Relaxed point defects in Sr2AlNbO6 (R-3m)

Each is one defect in a periodic cell, named by the atoms that it adds and removes. Nearby atoms may have rearranged, and its site needn't be the most stable one. Unless it was free, the lattice is the bulk crystal's, which may come from another functional.

One O vacancy (Al8Nb8O47Sr16), relaxed in r2SCAN:
79
Lattice="11.0159 0 0 -16.5239 9.5401 0 5.508 -3.18 9.0751" pbc="T T T"
O 2.754 0 0
Sr 5.51 0 0
O 8.262 0 0
Sr 11.014 0 0
O -4.125 2.395 0.001
O -1.383 2.395 0.001
O 1.375 2.382 0.025
O 4.133 2.382 0.025
O -5.508 4.77 0
O 0 4.77 0
O -9.633 7.145 -0.001
O -6.891 7.145 -0.001
Sr 2.754 4.756 0.05
Nb -8.262 7.937 1.245
Nb -13.77 7.978 1.202
Nb -0.004 3.172 1.253
Nb 5.512 3.172 1.253
O 4.167 -0.785 2.296
O 6.855 -0.779 2.313
O 9.669 -0.779 2.313
O 12.357 -0.785 2.296
O 0.009 1.528 2.29
O 5.499 1.528 2.29
O -6.914 4.005 2.306
O 1.406 4.005 2.306
O -8.262 6.315 2.308
O -2.754 6.32 2.255
Sr 8.262 1.514 2.372
O -4.054 3.903 2.43
O -1.454 3.903 2.43
Sr 2.754 1.584 2.453
Sr -10.997 6.377 2.461
Sr -5.527 6.377 2.461
Al -2.754 4.953 3.378
Al 0.002 0.009 3.504
Al 5.506 0.009 3.504
Al -8.262 4.776 3.52
O 5.508 -1.59 4.538
O 11.016 -1.59 4.538
Sr 2.754 -1.524 4.529
O 1.374 0.79 4.536
O 4.134 0.79 4.536
O -1.416 0.905 4.515
O 6.924 0.905 4.515
Sr 0.119 3.18 4.538
O 2.754 3.18 4.538
Sr 5.389 3.18 4.538
O -9.642 5.57 4.539
O -6.882 5.57 4.539
Sr -8.262 7.884 4.546
O -4.092 5.455 4.56
O -1.416 5.455 4.56
Al 2.754 1.584 5.555
Al -5.51 6.351 5.571
Al 0.002 6.351 5.571
Al 8.262 1.407 5.697
Sr 5.489 -0.017 6.614
Sr 11.035 -0.017 6.614
O -4.054 2.457 6.645
O -1.454 2.457 6.645
Sr -8.262 4.776 6.622
Sr -2.754 4.846 6.703
O 2.754 0.045 6.767
O 8.262 0.04 6.82
O 1.406 2.355 6.769
O 4.102 2.355 6.769
O -5.517 4.832 6.785
O 0.009 4.832 6.785
O -12.363 7.139 6.762
O -9.675 7.145 6.779
O -6.849 7.145 6.779
O -4.161 7.139 6.762
Nb 2.754 -1.577 7.83
Nb -5.504 3.188 7.822
Nb -0.004 3.188 7.822
Nb 8.262 -1.618 7.874
Sr 2.754 1.604 9.025
O -6.883 3.978 9.05
O 1.375 3.978 9.05
